Relaxed point defects in RbK3Te4Cu4 (P-3m1)

Each is one defect in a periodic cell, named by the atoms that it adds and removes. Nearby atoms may have rearranged, and its site needn't be the most stable one. Unless it was free, the lattice is the bulk crystal's, which may come from another functional.

Rb in place of one Te atom (Cu28K21Rb8Te27, charge -1), loosely relaxed in r2SCAN:
84
Lattice="8.8918 7.7005 0 -2.223 11.5508 0 0 0 20.4698" pbc="T T T"
Rb 2.254 11.527 0.04
Rb -2.166 11.566 0.006
Rb 4.505 15.43 0.004
Rb 2.215 3.755 0.082
Cu 6.342 8.797 1.754
Cu 0.141 5.613 2.508
Cu 4.64 5.082 2.708
Te 2.431 6.416 2.689
Te 0.027 10.217 2.657
Te 2.352 14.095 2.669
Te 6.73 14.099 2.733
Te 6.787 6.438 2.797
Cu 2.245 8.987 2.756
Cu 4.528 12.785 2.763
Cu 6.723 16.661 2.764
Te 4.46 10.253 2.856
Cu -0.012 12.88 2.879
Rb 8.199 10.35 3.44
K 2.42 3.861 5.163
K 0.069 7.723 5.185
K 4.525 7.718 5.179
K 2.108 11.617 5.179
K 4.45 15.388 5.235
K -2.065 11.326 5.272
K 6.295 11.802 5.457
Cu -0.008 2.589 7.636
Te -0.004 5.142 7.673
Cu 2.21 6.439 7.721
Cu 6.668 6.445 7.728
Te 6.674 9.007 7.668
Te 4.448 5.162 7.768
Te 2.226 8.991 7.757
Cu -0.004 10.277 7.813
Cu 4.418 10.299 7.795
Te -0.009 12.839 7.794
Cu 6.64 14.128 7.815
Cu 2.172 14.163 7.815
Te 6.67 16.675 7.815
Te 4.388 12.872 7.937
K 2.202 3.858 10.234
K 4.459 7.712 10.237
K 8.879 7.722 10.239
K 6.703 11.527 10.24
K 0.019 7.682 10.253
K 2.193 11.525 10.286
K 4.429 15.436 10.287
Te 0.013 2.559 12.735
Cu 0.022 5.114 12.746
Cu 4.465 5.115 12.749
Te 2.232 6.406 12.734
Te 6.676 6.413 12.74
Cu 2.238 8.963 12.749
Te -0.001 10.253 12.745
Te 4.452 10.259 12.735
Cu 0.019 12.811 12.749
Cu 4.461 12.816 12.746
Te 2.225 14.111 12.747
Te 6.675 14.103 12.732
Cu 6.684 16.659 12.748
Cu 6.689 8.97 12.75
K 4.445 7.68 15.24
K 6.675 11.549 15.247
K 2.225 3.831 15.26
K -0.004 7.683 15.259
K -2.203 11.533 15.251
K 2.22 11.548 15.252
K 4.453 15.388 15.254
Te 6.674 8.964 17.61
Cu -0.014 2.559 17.675
Te 0.01 5.114 17.722
Te 4.446 5.101 17.713
Cu 2.214 6.412 17.713
Cu 6.653 6.415 17.675
Te 2.22 8.981 17.681
Cu -0.015 10.269 17.747
Cu 4.444 10.265 17.671
Te 0.003 12.82 17.727
Te 4.442 12.827 17.709
Cu 2.21 14.104 17.728
Cu 6.664 14.116 17.738
Te 6.667 16.675 17.72
Rb 4.361 7.627 20.299
Rb 0.036 7.732 20.411
Rb 6.597 11.579 20.357

Rb in place of one Te atom (Cu28K21Rb8Te27, charge +2, atomic moments summing to 0.5 μB), relaxed in r2SCAN:
84
Lattice="8.8918 7.7005 0 -2.223 11.5508 0 0 0 20.4698" pbc="T T T"
Cu 6.431 8.919 2.58
Cu 4.461 5.152 2.696
Cu -0.092 5.869 2.687
Te 2.263 6.396 2.682
Te 6.613 6.418 2.699
Cu 2.14 8.929 2.701
Te -0.124 10.067 2.684
Te 4.301 10.24 2.684
Cu 0.724 12.318 2.664
Cu 4.339 12.736 2.691
Te 6.457 14.11 2.684
Te 2.257 14.192 2.67
Cu 6.514 16.627 2.695
Rb 0.493 2.732 3.122
K 4.438 7.724 5.337
K -0.003 7.75 5.4
K 2.267 11.482 5.401
K 6.452 11.604 5.353
K 4.433 15.408 5.385
K 6.598 19.022 5.391
K 2.506 4.029 5.501
Cu -0.014 2.58 7.628
Te -0.001 5.128 7.641
Te -0.008 12.839 7.632
Te 6.675 8.994 7.7
Cu 2.216 6.43 7.806
Cu 6.678 6.441 7.814
Te 2.226 8.98 7.804
Cu -0.009 10.278 7.799
Cu 4.434 10.275 7.807
Te 4.432 12.837 7.808
Cu 2.208 14.139 7.807
Cu 6.652 14.115 7.797
Te 6.673 16.669 7.828
Te 4.476 5.156 7.862
K 0.007 0.031 10.282
K 2.198 3.846 10.277
K 0.007 7.684 10.301
K 4.464 7.723 10.313
K 2.209 11.559 10.301
K 6.689 11.552 10.281
K 4.455 15.398 10.329
Te 0.003 2.57 12.743
Cu 0.018 5.125 12.744
Cu 4.462 5.125 12.743
Te 2.228 6.417 12.729
Te 6.677 6.419 12.745
Cu 2.235 8.976 12.743
Cu 6.683 8.977 12.745
Te 0.001 10.268 12.739
Te 4.449 10.272 12.742
Cu 0.012 12.824 12.744
Cu 4.456 12.826 12.745
Te 2.219 14.12 12.743
Te 6.674 14.112 12.747
Cu 6.687 16.67 12.744
K 0.005 0.017 15.2
K 2.214 3.854 15.208
K 0.002 7.689 15.195
K 4.448 7.707 15.187
K 2.218 11.554 15.196
K 6.674 11.553 15.206
K 4.445 15.399 15.186
Te 4.449 5.142 17.689
Cu 2.204 6.424 17.688
Cu 6.656 6.434 17.683
Te 2.221 8.977 17.689
Te 6.663 8.987 17.729
Cu -0.016 10.274 17.685
Cu 4.432 10.275 17.686
Te 4.438 12.836 17.694
Cu 2.205 14.131 17.688
Cu 6.649 14.125 17.694
Te 6.662 16.681 17.689
Cu -0.021 2.575 17.769
Te -0.011 5.128 17.771
Te -0.01 12.831 17.778
Rb 2.326 3.916 20.224
Rb -0.02 7.73 20.27
Rb 4.435 7.71 20.315
Rb 2.261 11.494 20.261
Rb 6.561 11.556 20.326
Rb 4.435 15.414 20.291
Rb 6.611 19.158 20.309

K in place of one Te atom (Cu28K22Rb7Te27, charge +1), loosely relaxed in r2SCAN:
84
Lattice="8.8918 7.7005 0 -2.223 11.5508 0 0 0 20.4698" pbc="T T T"
Cu 4.415 5.254 2.703
Cu -0.113 5.379 2.69
Te 2.157 6.405 2.697
Te 6.603 6.526 2.692
Cu 2.127 8.954 2.708
Cu 6.561 9.081 2.687
Te -0.13 10.126 2.707
Te 4.31 10.268 2.694
Cu 0.817 12.356 2.696
Cu 4.41 12.797 2.707
Te 6.552 14.169 2.704
Te 2.304 14.269 2.699
Cu 6.479 16.697 2.704
K 0.607 2.379 2.888
K -0.034 7.681 5.308
K 4.431 7.744 5.276
K 6.562 11.585 5.258
K 4.442 15.425 5.325
K 2.369 4.013 5.403
K 2.27 11.493 5.377
K 6.564 19.087 5.361
Cu -0.021 2.579 7.706
Te -0.008 5.13 7.735
Te -0.012 12.838 7.671
Te 4.456 5.15 7.818
Cu 2.205 6.428 7.81
Cu 6.661 6.439 7.812
Te 2.216 8.977 7.785
Te 6.661 8.993 7.757
Cu -0.017 10.273 7.779
Cu 4.426 10.276 7.809
Te 4.433 12.838 7.793
Cu 2.204 14.138 7.8
Cu 6.65 14.117 7.803
Te 6.664 16.673 7.811
K 0.009 0.022 10.269
K 2.21 3.845 10.267
K 0.005 7.689 10.285
K 4.447 7.712 10.291
K 2.215 11.553 10.278
K 6.676 11.552 10.276
K 4.448 15.393 10.298
Cu 0.017 5.12 12.746
Cu 4.463 5.12 12.745
Te 2.227 6.412 12.741
Te 6.675 6.416 12.748
Cu 2.234 8.972 12.746
Cu 6.683 8.973 12.747
Te 0 10.266 12.746
Te 4.447 10.268 12.748
Cu 0.014 12.821 12.746
Cu 4.458 12.823 12.747
Te 2.222 14.115 12.747
Te 6.673 14.112 12.749
Cu 6.685 16.669 12.746
Te 0.004 2.565 12.75
K 0.006 0.011 15.237
K 2.218 3.844 15.237
K 0.003 7.692 15.221
K 4.441 7.703 15.216
K 2.214 11.553 15.232
K 6.671 11.55 15.229
K 4.444 15.394 15.216
Te 4.446 5.143 17.715
Cu 2.204 6.425 17.702
Cu 6.654 6.436 17.69
Te 2.214 8.978 17.725
Te 6.659 8.989 17.734
Cu 4.425 10.276 17.696
Te 4.438 12.837 17.72
Cu 2.203 14.134 17.746
Cu 6.651 14.127 17.714
Te 6.662 16.682 17.712
Cu -0.025 2.58 17.768
Te -0.009 5.131 17.751
Cu -0.019 10.275 17.752
Te -0.012 12.836 17.798
Rb 2.29 3.939 20.323
Rb 2.264 11.512 20.32
Rb -0.034 7.679 20.385
Rb 4.428 7.741 20.403
Rb 6.601 11.569 20.431
Rb 4.443 15.428 20.37
Rb 6.598 19.171 20.353

K in place of one Te atom (Cu28K22Rb7Te27, charge +3), relaxed in r2SCAN:
84
Lattice="8.8918 7.7005 0 -2.223 11.5508 0 0 0 20.4698" pbc="T T T"
Rb 0.001 0.02 0.041
Rb 2.202 3.836 0.041
Rb 6.687 11.537 0.038
Rb 0.006 7.672 0.064
Rb 4.463 7.714 0.067
Rb 2.198 11.554 0.06
Rb 4.446 15.395 0.083
Te 0.005 2.562 2.702
Cu 0.011 5.128 2.699
Cu 4.453 5.133 2.7
Te 2.229 6.411 2.692
Te 6.677 6.419 2.704
Cu 2.227 8.978 2.7
Cu 6.673 8.985 2.699
Te -0.003 10.258 2.7
Te 4.448 10.266 2.702
Cu 0.003 12.824 2.699
Cu 4.446 12.83 2.696
Te 2.217 14.116 2.704
Te 6.674 14.103 2.703
Cu 6.672 16.673 2.701
K 0.005 7.682 5.15
K 4.452 7.714 5.148
K 2.207 11.552 5.147
K 4.445 15.397 5.133
K 0.001 0.024 5.173
K 2.199 3.842 5.174
K 6.688 11.538 5.176
Te 4.459 5.145 7.603
Cu 2.207 6.424 7.632
Cu 6.665 6.433 7.626
Te 2.217 8.979 7.629
Cu -0.016 10.274 7.629
Cu 4.426 10.274 7.63
Te 4.423 12.838 7.606
Cu 2.196 14.135 7.628
Cu 6.649 14.113 7.626
Te 6.666 16.666 7.605
Te 6.668 8.988 7.75
Cu -0.017 2.576 7.812
Te -0.005 5.124 7.759
Te -0.013 12.834 7.763
K 2.395 3.951 10.023
K 0.004 7.736 10.035
K 4.406 7.687 10.044
K 2.248 11.516 10.027
K 6.489 11.632 10.033
K 4.447 15.401 10.028
K 6.662 19.053 10.026
Cu 4.525 5.175 12.749
Cu 0.005 5.778 12.748
Te 2.33 6.419 12.747
Te 6.737 6.361 12.748
Cu 6.147 8.707 12.748
Cu 2.178 8.948 12.748
Te -0.056 10.16 12.748
Cu 0.589 12.485 12.747
Cu 4.392 12.817 12.747
Te 6.561 14.096 12.744
Te 2.274 14.218 12.746
Cu 6.667 16.611 12.749
K 0.084 2.568 12.765
Te 4.333 10.316 12.75
K 2.399 3.951 15.473
K 0.002 7.736 15.461
K 4.409 7.687 15.452
K 2.25 11.515 15.466
K 6.49 11.631 15.461
K 4.446 15.401 15.465
K 6.661 19.051 15.473
Cu -0.017 2.576 17.675
Te -0.002 5.123 17.733
Te 6.67 8.988 17.742
Te -0.012 12.834 17.732
Te 4.46 5.144 17.892
Cu 2.208 6.425 17.855
Cu 6.666 6.433 17.862
Te 2.218 8.98 17.864
Cu -0.015 10.273 17.857
Cu 4.427 10.274 17.858
Te 4.423 12.837 17.885
Cu 2.197 14.135 17.859
Cu 6.65 14.111 17.862
Te 6.667 16.663 17.889

K in place of one Te atom (Cu28K22Rb7Te27, charge -1), relaxed in r2SCAN:
84
Lattice="8.8918 7.7005 0 -2.223 11.5508 0 0 0 20.4698" pbc="T T T"
Rb 2.223 11.523 0.044
Rb -2.172 11.553 0.02
Rb 2.231 3.782 0.063
Cu 6.42 8.817 1.931
Cu 0.115 5.718 2.495
Cu 4.616 5.04 2.711
Te 2.431 6.398 2.72
Te 0.008 10.196 2.662
Cu 4.502 12.755 2.703
Te 2.32 14.063 2.664
Te 6.684 14.097 2.743
Cu 6.7 16.653 2.727
Te 6.749 6.402 2.77
Cu 2.22 8.96 2.765
Te 4.445 10.225 2.834
Cu -0.021 12.836 2.997
K -0.483 2.85 3.11
K 2.419 3.843 5.222
K 0.049 7.717 5.202
K 4.533 7.708 5.195
K -2.135 11.402 5.241
K 2.102 11.593 5.206
K 4.445 15.378 5.238
K 6.392 11.69 5.411
Cu -0.002 2.577 7.629
Te -0.002 5.133 7.69
Cu 2.214 6.428 7.723
Cu 6.665 6.433 7.745
Te 6.675 8.992 7.72
Te 4.452 5.145 7.784
Te 2.227 8.98 7.762
Cu -0.005 10.271 7.814
Cu 4.423 10.281 7.781
Te -0.001 12.828 7.834
Cu 2.186 14.144 7.818
Cu 6.647 14.123 7.811
Te 6.67 16.675 7.794
Te 4.406 12.852 7.869
K 2.201 3.854 10.242
K 0.01 7.687 10.249
K 4.453 7.707 10.244
K 8.882 7.712 10.245
K 6.694 11.533 10.241
K 2.216 11.53 10.279
K 4.438 15.418 10.273
Te 0.007 2.563 12.744
Cu 0.018 5.119 12.747
Cu 4.461 5.12 12.748
Te 2.227 6.412 12.732
Te 6.673 6.416 12.738
Cu 2.235 8.969 12.746
Cu 6.685 8.973 12.75
Te -0.002 10.259 12.748
Te 4.449 10.263 12.742
Cu 0.017 12.818 12.746
Cu 4.46 12.821 12.746
Te 2.225 14.117 12.748
Te 6.674 14.11 12.738
Cu 6.682 16.665 12.746
K 4.441 7.684 15.24
K 6.674 11.552 15.242
K 2.227 3.84 15.26
K 0.002 7.693 15.257
K -2.207 11.54 15.252
K 2.214 11.552 15.253
K 4.448 15.399 15.251
Te 6.673 8.969 17.621
Cu -0.014 2.568 17.686
Te 0.006 5.124 17.712
Te 4.444 5.117 17.732
Cu 2.213 6.42 17.724
Cu 6.653 6.42 17.678
Te 2.225 8.984 17.702
Cu 4.443 10.272 17.664
Te 0.001 12.825 17.733
Te 4.433 12.834 17.697
Cu 2.205 14.117 17.729
Cu 6.658 14.121 17.706
Te 6.666 16.679 17.719
Cu -0.012 10.272 17.76
Rb 6.56 11.586 20.346
Rb 0.029 7.734 20.399
Rb 4.432 7.667 20.355
Rb 4.488 15.408 20.463

K in place of one Te atom (Cu28K22Rb7Te27, charge -3), relaxed in r2SCAN:
84
Lattice="8.8918 7.7005 0 -2.223 11.5508 0 0 0 20.4698" pbc="T T T"
Rb 2.254 3.806 0.023
Rb 0.038 7.738 0.007
Rb -2.192 11.539 0.003
Rb 2.175 11.552 0.092
Rb 4.494 15.412 0.065
Cu 6.375 8.821 1.805
Cu -0.058 12.88 2.356
Cu 0.14 5.638 2.612
Cu 4.64 5.047 2.695
Te 2.447 6.41 2.669
Te 0.019 10.195 2.742
Te 2.345 14.076 2.722
Te 6.77 6.408 2.799
Cu 2.229 8.965 2.817
Cu 4.505 12.762 2.812
Te 6.709 14.091 2.754
Cu 6.713 16.649 2.784
Te 4.437 10.235 2.878
K 8.374 10.375 3.216
K 2.417 3.862 5.184
K 0.046 7.667 5.295
K 4.549 7.716 5.267
K -2.125 11.37 5.273
K 2.113 11.599 5.251
K 4.459 15.374 5.301
K 6.384 11.717 5.434
Cu -0.032 2.611 6.729
Te -0.006 5.132 7.823
Te 4.436 5.13 7.799
Cu 2.182 6.431 7.807
Cu 6.636 6.467 7.802
Te 2.22 8.994 7.76
Te 6.682 9.013 7.818
Cu 0.003 10.307 7.82
Cu 4.441 10.267 7.829
Te -0.037 12.854 7.828
Cu 2.178 14.104 7.829
Cu 6.687 14.135 7.844
Te 6.655 16.697 7.815
Te 4.428 12.856 7.885
K -0.007 0.054 10.193
K 2.164 3.837 10.193
K 0.002 7.729 10.234
K 4.418 7.705 10.222
K 2.216 11.535 10.245
K 6.729 11.526 10.202
K 4.442 15.419 10.245
Cu 0.008 5.126 12.736
Te 6.663 6.417 12.734
Cu 6.669 8.975 12.685
Cu 0.01 12.824 12.749
Te 2.216 14.123 12.745
Te -0.002 2.566 12.768
Cu 4.452 5.124 12.755
Te 2.22 6.418 12.772
Cu 2.23 8.976 12.756
Te -0.009 10.266 12.762
Te 4.442 10.274 12.767
Cu 4.451 12.83 12.752
Te 6.666 14.117 12.767
Cu 6.671 16.673 12.757
K 2.228 3.855 15.248
K 4.449 7.688 15.245
K -2.218 11.525 15.235
K 0.001 7.691 15.27
K 2.229 11.548 15.256
K 6.667 11.558 15.251
K 4.452 15.389 15.26
Te 6.683 8.966 17.623
Cu -0.002 2.562 17.665
Te 0.015 5.123 17.723
Te 4.461 5.11 17.732
Cu 6.671 6.413 17.686
Te 2.228 8.98 17.728
Cu 4.453 10.261 17.744
Te 0.006 12.818 17.673
Cu 2.211 14.108 17.692
Te 6.675 16.667 17.744
Cu 2.229 6.416 17.755
Cu -0.007 10.268 17.765
Te 4.439 12.825 17.759
Cu 6.666 14.109 17.774
Rb 4.406 7.63 20.359
Rb 6.636 11.575 20.41

K in place of one Te atom (Cu28K22Rb7Te27, charge +2, atomic moments summing to 0.5 μB), relaxed in r2SCAN:
84
Lattice="8.8918 7.7005 0 -2.223 11.5508 0 0 0 20.4698" pbc="T T T"
Cu 4.469 5.187 2.706
Cu -0.067 5.734 2.698
Te 2.26 6.404 2.705
Te 6.651 6.419 2.714
Cu 2.147 8.94 2.709
Cu 6.39 8.887 2.691
Te -0.1 10.128 2.704
Te 4.32 10.258 2.709
Cu 0.681 12.409 2.698
Cu 4.365 12.77 2.707
Te 6.507 14.117 2.704
Te 2.266 14.225 2.704
Cu 6.567 16.642 2.706
K 0.399 2.595 2.911
K -0.004 7.735 5.393
K 4.433 7.71 5.35
K 2.266 11.497 5.407
K 6.505 11.606 5.352
K 4.44 15.412 5.39
K 6.618 19.053 5.398
K 2.426 3.983 5.45
Cu -0.015 2.576 7.645
Te -0.002 5.124 7.694
Te 6.671 8.99 7.726
Te -0.009 12.836 7.678
Cu 2.211 6.428 7.818
Cu 6.669 6.437 7.823
Te 2.223 8.98 7.82
Cu -0.013 10.276 7.815
Cu 4.432 10.275 7.82
Te 4.431 12.838 7.823
Cu 2.204 14.137 7.818
Cu 6.653 14.114 7.814
Te 6.67 16.668 7.846
Te 4.464 5.149 7.859
K 0.004 0.028 10.297
K 2.199 3.846 10.297
K 0.006 7.681 10.318
K 4.457 7.714 10.323
K 6.684 11.549 10.298
K 2.209 11.557 10.316
K 4.45 15.394 10.337
Cu 0.018 5.122 12.748
Cu 4.464 5.123 12.748
Te 2.229 6.412 12.749
Cu 2.234 8.972 12.747
Cu 6.683 8.976 12.749
Te -0.001 10.266 12.75
Te 4.448 10.269 12.749
Cu 0.014 12.822 12.748
Cu 4.457 12.824 12.748
Cu 6.685 16.668 12.748
Te 0.004 2.566 12.753
Te 6.677 6.419 12.753
Te 2.22 14.118 12.751
Te 6.673 14.11 12.752
K 0.001 0.017 15.214
K 2.212 3.853 15.216
K 0 7.688 15.206
K 4.446 7.709 15.201
K 2.22 11.554 15.204
K 6.674 11.552 15.216
K 4.444 15.395 15.196
Te 4.451 5.143 17.687
Cu 2.207 6.427 17.684
Cu 6.658 6.435 17.682
Te 2.217 8.981 17.702
Te 6.664 8.988 17.748
Cu -0.017 10.276 17.682
Cu 4.428 10.275 17.68
Te 4.437 12.836 17.706
Cu 2.205 14.134 17.682
Cu 6.652 14.124 17.684
Te 6.664 16.679 17.689
Cu -0.02 2.578 17.773
Te -0.006 5.13 17.774
Te -0.009 12.835 17.781
Rb 2.331 3.926 20.258
Rb -0.009 7.72 20.294
Rb 4.435 7.714 20.328
Rb 2.25 11.51 20.277
Rb 6.564 11.571 20.332
Rb 4.441 15.415 20.298
Rb 6.625 19.145 20.304

K in place of one Te atom (Cu28K22Rb7Te27, charge -2, atomic moments summing to 0.5 μB), relaxed in r2SCAN:
84
Lattice="8.8918 7.7005 0 -2.223 11.5508 0 0 0 20.4698" pbc="T T T"
Rb 0.049 7.716 -0.002
Rb -2.163 11.558 0.021
Rb 2.24 3.778 0.071
Rb 2.23 11.542 0.073
Rb 4.502 15.425 0.051
Cu 6.323 8.772 1.739
Cu 0.154 5.531 2.595
Cu 4.637 5.081 2.701
Te 2.43 6.423 2.712
Te 0.029 10.218 2.712
Cu -0.052 12.914 2.654
Te 2.361 14.097 2.705
Te 6.793 6.422 2.814
Cu 2.253 8.994 2.801
Cu 4.534 12.788 2.817
Te 6.747 14.089 2.766
Cu 6.732 16.651 2.797
Te 4.469 10.256 2.883
K 8.222 10.302 3.25
K 2.33 3.821 5.161
K 0.058 7.697 5.238
K 4.539 7.715 5.234
K 2.121 11.611 5.22
K -2.078 11.428 5.275
K 4.465 15.372 5.267
K 6.447 11.724 5.466
Cu -0.017 2.6 7.209
Cu 2.203 6.44 7.737
Cu 6.648 6.446 7.748
Te 4.436 5.138 7.762
Te -0.005 5.158 7.806
Te 2.225 8.995 7.759
Te 6.667 8.998 7.792
Cu 0.003 10.294 7.815
Cu 4.433 10.281 7.813
Te -0.015 12.848 7.842
Cu 2.183 14.132 7.817
Cu 6.661 14.144 7.82
Te 6.667 16.698 7.806
Te 4.42 12.861 7.887
K 2.174 3.85 10.199
K 0.012 7.722 10.24
K 4.429 7.699 10.226
K 8.875 7.75 10.204
K 6.722 11.519 10.206
K 4.435 15.429 10.248
K 2.22 11.53 10.258
Te 0.001 2.567 12.746
Cu 0.012 5.124 12.736
Cu 4.456 5.122 12.743
Te 2.223 6.414 12.743
Te 6.667 6.418 12.728
Cu 2.231 8.973 12.746
Te -0.009 10.264 12.746
Te 4.443 10.271 12.743
Cu 0.011 12.822 12.734
Cu 4.452 12.827 12.741
Te 2.217 14.122 12.736
Te 6.667 14.114 12.734
Cu 6.674 16.67 12.736
Cu 6.676 8.976 12.753
K 4.436 7.683 15.235
K -2.205 11.528 15.241
K 2.217 11.553 15.246
K 6.671 11.56 15.24
K 4.453 15.394 15.249
K 2.221 3.842 15.255
K -0.007 7.69 15.26
Te 6.674 8.967 17.592
Cu -0.013 2.561 17.683
Te 0.01 5.119 17.723
Te 4.453 5.107 17.716
Cu 2.217 6.413 17.742
Cu 6.661 6.416 17.68
Te 2.22 8.981 17.694
Cu -0.013 10.271 17.748
Cu 4.445 10.262 17.686
Te 0.002 12.823 17.707
Te 4.439 12.825 17.71
Cu 2.21 14.106 17.715
Te 6.671 16.669 17.742
Cu 6.664 14.112 17.754
Rb 4.351 7.614 20.308
Rb 6.61 11.564 20.375

Cu in place of one Te atom (Cu29K21Rb7Te27, charge -1), relaxed in r2SCAN:
84
Lattice="8.8918 7.7005 0 -2.223 11.5508 0 0 0 20.4698" pbc="T T T"
Rb 0.004 7.68 0.042
Rb 4.433 7.698 0.047
Rb 4.47 15.442 0.043
Rb 0.036 0.141 0.129
Rb 2.155 3.747 0.116
Rb 6.659 11.538 0.069
Rb 2.182 11.578 0.053
Cu 0.126 2.475 2.703
Cu -0.096 4.918 2.692
Cu 4.516 5.157 2.701
Te 2.178 6.27 2.697
Te 6.709 6.562 2.702
Cu 2.185 8.857 2.692
Cu 6.782 9.223 2.686
Te 0.03 10.225 2.696
Te 4.378 10.228 2.704
Cu 4.486 12.803 2.694
Cu -0.057 12.906 2.705
Te 2.319 14.137 2.7
Te 6.683 14.131 2.701
Cu 6.664 16.704 2.701
K 0.044 0.119 5.079
K 2.18 3.749 5.093
K 6.681 11.523 5.118
K 2.182 11.583 5.142
K 0.001 7.685 5.162
K 4.436 7.697 5.158
K 4.47 15.433 5.151
Cu -0.015 2.578 7.717
Te -0.003 5.131 7.704
Te 4.439 5.131 7.695
Cu 2.207 6.424 7.718
Cu 6.651 6.429 7.718
Te 2.22 8.983 7.709
Te 6.669 8.983 7.706
Cu -0.015 10.28 7.718
Cu 4.433 10.279 7.721
Te -0.001 12.835 7.739
Te 4.445 12.835 7.703
Cu 2.21 14.13 7.718
Cu 6.654 14.134 7.719
Te 6.667 16.694 7.704
K 2.225 3.855 10.21
K -0.002 7.699 10.205
K 4.445 7.697 10.205
K 2.228 11.55 10.209
K 6.666 11.553 10.205
K 4.445 15.399 10.203
K 6.667 19.248 10.217
Te 0.005 2.566 12.748
Cu 0.017 5.123 12.747
Cu 4.462 5.121 12.746
Te 2.228 6.416 12.745
Te 6.672 6.416 12.746
Cu 2.236 8.972 12.746
Cu 6.685 8.974 12.748
Te 0.002 10.267 12.748
Te 4.448 10.266 12.748
Cu 0.018 12.823 12.748
Cu 4.461 12.823 12.745
Te 2.227 14.118 12.748
Te 6.672 14.116 12.748
Cu 6.685 16.67 12.748
K 2.225 3.857 15.284
K -0.001 7.7 15.285
K 4.444 7.698 15.286
K 8.889 7.699 15.279
K 2.227 11.552 15.281
K 6.666 11.554 15.284
K 4.443 15.403 15.287
Cu -0.018 2.582 17.77
Te -0.006 5.134 17.782
Te 4.436 5.134 17.797
Cu 2.204 6.429 17.772
Cu 6.649 6.433 17.772
Te 2.22 8.99 17.782
Te 6.666 8.987 17.782
Cu -0.017 10.284 17.772
Cu 4.434 10.284 17.769
Te -0.004 12.839 17.757
Te 4.442 12.839 17.788
Cu 2.207 14.133 17.773
Cu 6.652 14.137 17.769
Te 6.664 16.697 17.794

Cu in place of one Te atom (Cu29K21Rb7Te27, charge -2, atomic moments summing to 0.4 μB), loosely relaxed in r2SCAN:
84
Lattice="8.8918 7.7005 0 -2.223 11.5508 0 0 0 20.4698" pbc="T T T"
Rb 0.035 0.128 0.142
Rb 2.165 3.756 0.127
Rb 0.007 7.654 0.079
Rb 4.455 7.71 0.083
Rb 6.665 11.535 0.096
Rb 2.156 11.592 0.093
Rb 4.469 15.44 0.076
Cu 0.12 2.483 2.694
Cu -0.09 4.898 2.685
Cu 4.523 5.161 2.699
Te 2.187 6.275 2.702
Te 6.713 6.559 2.7
Cu 2.186 8.856 2.698
Cu 6.799 9.228 2.688
Te 0.023 10.216 2.702
Te 4.377 10.228 2.705
Cu 4.487 12.804 2.697
Cu -0.071 12.909 2.693
Te 2.321 14.143 2.706
Te 6.688 14.13 2.704
Cu 6.662 16.696 2.698
K 0.038 0.13 5.063
K 2.166 3.742 5.076
K 0.005 7.655 5.139
K 4.454 7.711 5.133
K 6.693 11.52 5.102
K 2.158 11.589 5.12
K 4.475 15.438 5.137
Cu -0.012 2.576 7.657
Te 4.437 5.129 7.706
Cu 2.205 6.423 7.721
Cu 6.649 6.43 7.717
Te 2.221 8.983 7.712
Cu -0.013 10.278 7.718
Cu 4.435 10.278 7.722
Te 4.446 12.835 7.7
Cu 2.211 14.125 7.716
Cu 6.656 14.134 7.719
Te 6.665 16.695 7.711
Te -0.005 5.134 7.751
Te 6.666 8.983 7.752
Te 0.004 12.83 7.778
K 2.218 3.852 10.198
K -0.001 7.707 10.199
K 4.438 7.695 10.196
K 8.89 7.705 10.207
K 2.235 11.547 10.198
K 6.67 11.55 10.193
K 4.446 15.396 10.189
Te 0.002 2.568 12.748
Cu 0.015 5.125 12.748
Cu 4.459 5.123 12.745
Te 6.67 6.417 12.742
Cu 2.234 8.974 12.743
Te 0 10.269 12.746
Cu 4.46 12.825 12.746
Te 2.227 14.12 12.742
Te 6.671 14.118 12.746
Cu 6.681 16.673 12.747
Te 2.227 6.418 12.753
Cu 6.682 8.974 12.751
Te 4.447 10.267 12.752
Cu 0.015 12.826 12.752
K 2.226 3.859 15.288
K -0.002 7.705 15.292
K 4.441 7.696 15.295
K 8.887 7.698 15.282
K 2.229 11.552 15.29
K 6.664 11.556 15.288
K 4.441 15.405 15.299
Te -0.004 5.138 17.745
Te 6.664 8.984 17.747
Te -0.004 12.837 17.718
Cu -0.019 2.583 17.756
Te 4.436 5.133 17.795
Cu 2.205 6.43 17.774
Cu 6.648 6.431 17.773
Te 2.22 8.991 17.781
Cu -0.015 10.284 17.768
Cu 4.435 10.284 17.767
Te 4.441 12.84 17.782
Cu 2.206 14.131 17.774
Cu 6.654 14.137 17.774
Te 6.666 16.697 17.79
